Relaxed structures: Pmn21 Cu2ZnSiS4(010) on R-3m KPrS2(0001)

2 cells of Cu2ZnSiS4(010) on 6 of KPrS2(0001), with [100] along [10-10]; the film is strained by +3.5% and +0.1% in the plane and −1.1% along its normal. The learned potential PET-MAD placed the film on the substrate, for up to three pairs of terminations. DFT then relaxed up to 6 Å on each side of the interface, with the rest of the substrate held and the rest of the film rigid, and the same atoms of each slab alone.

The interface (24 Cu, 18 K, 18 Pr, 84 S, 12 Si and 12 Zn atoms), relaxed in r2SCAN+rVV10:
168
Lattice="0 7.2872 0 -12.6218 0 0 0 0 53.76" pbc="T T F"
K -10.521 3.674 6.514
K -6.314 3.674 6.514
K -2.107 3.674 6.514
S -8.417 2.463 8.278
S -4.21 2.463 8.278
S -0.003 2.463 8.278
S -10.52 6.048 8.344
S -6.313 6.048 8.344
S -2.106 6.048 8.344
Pr -10.522 1.196 9.837
Pr -6.314 1.196 9.837
Pr -2.107 1.196 9.837
Pr -8.42 4.875 9.92
Pr -4.213 4.875 9.92
Pr -0.006 4.875 9.92
S -8.416 0.03 11.449
S -4.209 0.03 11.449
S -0.002 0.03 11.449
S -10.52 3.614 11.454
S -6.313 3.614 11.454
S -2.105 3.614 11.454
K -8.414 2.429 13.521
K -4.207 2.429 13.521
K 0 2.429 13.521
K -10.518 6.073 13.521
K -6.311 6.073 13.521
K -2.104 6.073 13.521
S -10.518 1.214 15.623
S -6.311 1.214 15.623
S -2.104 1.214 15.623
S -8.414 4.858 15.623
S -4.207 4.858 15.623
S 0 4.858 15.623
Pr -8.414 0 17.17
Pr -4.207 0 17.17
Pr 0 0 17.17
Pr -10.518 3.644 17.17
Pr -6.311 3.644 17.17
Pr -2.104 3.644 17.17
S -8.414 2.429 18.717
S -4.207 2.429 18.717
S 0 2.429 18.717
S -10.518 6.073 18.717
S -6.311 6.073 18.717
S -2.104 6.073 18.717
K -10.518 1.214 20.819
K -6.311 1.214 20.819
K -2.104 1.214 20.819
K -8.414 4.858 20.819
K -4.207 4.858 20.819
K 0 4.858 20.819
S -10.514 3.668 22.907
S -6.314 3.67 22.91
S -2.106 3.664 22.906
S -12.618 7.257 22.914
S -8.414 7.268 22.921
S -4.213 7.258 22.917
Pr -12.617 2.403 24.42
Pr -8.414 2.41 24.435
Pr -4.215 2.403 24.425
Pr -10.514 6.098 24.501
Pr -6.316 6.099 24.507
Pr -2.105 6.091 24.492
S -10.521 1.236 26.005
S -6.309 1.237 25.999
S -2.104 1.215 25.955
S -12.604 4.834 26.024
S -8.417 4.835 26.031
S -4.225 4.833 26.044
K -2.093 3.592 27.686
K -10.5 3.619 27.798
K -6.346 3.61 27.812
S -8.502 1.866 30.3
S -8.505 5.293 30.311
S -2.192 1.85 30.38
S -2.19 5.309 30.383
Cu -10.628 1.779 30.903
Cu -4.332 1.792 30.916
Cu -10.629 5.364 30.928
Cu -4.333 5.365 30.902
S -11.921 3.571 31.277
S -5.623 3.58 31.278
Si -7.825 3.577 31.396
Si -1.499 3.579 31.433
Zn -7.807 7.225 31.456
Zn -1.471 7.223 31.518
S -11.691 7.22 31.565
S -5.394 7.221 31.555
Zn -10.87 3.575 33.412
S -8.497 3.575 33.435
Zn -4.557 3.577 33.414
S -2.179 3.578 33.466
Si -10.907 7.221 33.57
S -8.746 7.221 33.617
Si -4.609 7.219 33.564
S -2.447 7.221 33.65
Cu -7.667 1.748 34.549
Cu -7.668 5.404 34.546
S -11.68 1.673 34.587
S -5.376 1.674 34.584
Cu -1.349 1.746 34.556
Cu -1.346 5.408 34.555
S -11.679 5.48 34.587
S -5.375 5.479 34.586
Cu -10.845 1.739 36.734
Cu -4.534 1.739 36.734
S -8.531 1.85 36.691
S -2.22 1.85 36.691
S -8.53 5.303 36.69
S -2.219 5.303 36.69
Cu -10.84 5.411 36.736
Cu -4.529 5.411 36.736
S -11.907 3.577 37.646
S -5.596 3.577 37.646
Si -7.759 3.576 37.727
Si -1.448 3.576 37.727
Zn -7.767 7.22 37.846
Zn -1.456 7.22 37.846
S -11.686 7.219 37.87
S -5.375 7.219 37.87
S -8.53 3.577 39.723
S -2.219 3.577 39.723
Zn -10.92 3.577 39.753
Zn -4.609 3.577 39.753
Si -10.918 7.221 39.867
Si -4.607 7.221 39.867
S -8.755 7.221 39.95
S -2.444 7.221 39.95
S -11.688 1.661 40.904
S -5.377 1.661 40.904
Cu -7.687 1.772 40.861
Cu -1.377 1.772 40.861
Cu -7.686 5.385 40.861
Cu -1.375 5.385 40.861
S -11.686 5.494 40.906
S -5.375 5.494 40.906
Cu -10.824 1.743 43.043
Cu -4.513 1.743 43.043
S -8.529 1.841 43.004
S -2.218 1.841 43.004
S -8.527 5.323 43.003
S -2.216 5.323 43.003
Cu -10.822 5.414 43.046
Cu -4.511 5.414 43.046
S -11.902 3.579 43.933
S -5.591 3.579 43.933
Si -7.749 3.581 44.01
Si -1.438 3.581 44.01
S -11.651 7.224 44.17
Zn -7.719 7.225 44.185
S -5.34 7.224 44.17
Zn -1.408 7.225 44.185
S -8.535 3.581 46.008
S -2.224 3.581 46.008
Zn -10.955 3.584 46.08
Zn -4.644 3.584 46.08
Si -10.947 7.226 46.213
Si -4.636 7.226 46.213
S -8.764 7.223 46.322
S -2.453 7.223 46.322
Cu -7.45 1.72 46.614
Cu -1.139 1.72 46.614
Cu -7.446 5.44 46.617
Cu -1.135 5.44 46.617
S -11.652 1.667 47.252
S -5.341 1.667 47.252
S -11.649 5.499 47.257
S -5.338 5.499 47.257

The strained slab of Pmn21 Cu2ZnSiS4(010) alone (24 Cu, 48 S, 12 Si and 12 Zn atoms), relaxed in r2SCAN+rVV10:
96
Lattice="0 7.2872 0 -12.6218 0 0 0 0 30.24" pbc="T T F"
S -8.51 1.844 6.658
S -2.199 1.843 6.658
S -8.511 5.308 6.659
S -2.2 5.308 6.659
Cu -10.631 1.791 7.274
Cu -4.321 1.79 7.273
Cu -10.632 5.36 7.274
Cu -4.321 5.359 7.274
S -11.932 3.575 7.601
S -5.622 3.575 7.6
Si -7.816 3.576 7.707
Si -1.505 3.575 7.707
Zn -7.816 7.22 7.836
Zn -1.504 7.22 7.836
S -11.708 7.219 7.895
S -5.397 7.218 7.895
Zn -10.883 3.575 9.733
S -8.505 3.574 9.747
Zn -4.572 3.575 9.733
S -2.194 3.575 9.747
Si -10.926 7.218 9.903
Si -4.615 7.218 9.902
S -8.765 7.218 9.978
S -2.455 7.218 9.978
S -11.699 1.675 10.912
S -5.388 1.675 10.913
Cu -7.679 1.76 10.873
Cu -1.368 1.76 10.873
Cu -7.678 5.389 10.872
Cu -1.367 5.389 10.872
S -11.698 5.476 10.913
S -5.387 5.475 10.914
S -8.547 1.846 13.014
S -2.236 1.846 13.014
S -8.545 5.299 13.012
S -2.234 5.299 13.012
Cu -10.86 1.735 13.057
Cu -4.55 1.735 13.057
Cu -10.855 5.407 13.058
Cu -4.545 5.407 13.058
S -11.923 3.573 13.968
Si -7.774 3.572 14.05
S -5.612 3.573 13.968
Si -1.463 3.572 14.05
S -11.701 7.216 14.192
Zn -7.782 7.216 14.168
S -5.39 7.216 14.192
Zn -1.471 7.216 14.168
S -8.545 3.574 16.045
S -2.234 3.574 16.045
Zn -10.935 3.573 16.075
Zn -4.624 3.573 16.075
Si -10.934 7.217 16.189
Si -4.623 7.217 16.189
S -8.77 7.217 16.273
S -2.459 7.217 16.273
S -11.703 1.657 17.227
S -5.393 1.657 17.227
Cu -7.703 1.768 17.183
Cu -1.392 1.768 17.183
Cu -7.701 5.381 17.184
Cu -1.39 5.381 17.184
S -11.701 5.49 17.228
S -5.39 5.49 17.228
S -8.544 1.837 19.326
S -2.233 1.837 19.326
S -8.543 5.319 19.326
S -2.232 5.319 19.326
Cu -10.839 1.739 19.365
Cu -4.529 1.739 19.365
Cu -10.837 5.41 19.369
Cu -4.526 5.41 19.369
S -11.917 3.575 20.255
Si -7.765 3.577 20.333
S -5.606 3.575 20.255
Si -1.454 3.577 20.333
S -11.667 7.22 20.493
Zn -7.734 7.221 20.507
S -5.356 7.22 20.493
Zn -1.423 7.221 20.507
S -8.55 3.577 22.33
S -2.239 3.577 22.33
Zn -10.97 3.581 22.402
Zn -4.66 3.581 22.402
Si -10.963 7.222 22.535
Si -4.652 7.222 22.535
S -8.779 7.219 22.645
S -2.468 7.219 22.645
Cu -7.466 1.716 22.936
Cu -1.155 1.716 22.936
Cu -7.461 5.436 22.94
Cu -1.151 5.436 22.94
S -11.667 1.663 23.574
S -5.356 1.663 23.574
S -11.664 5.495 23.579
S -5.353 5.495 23.579
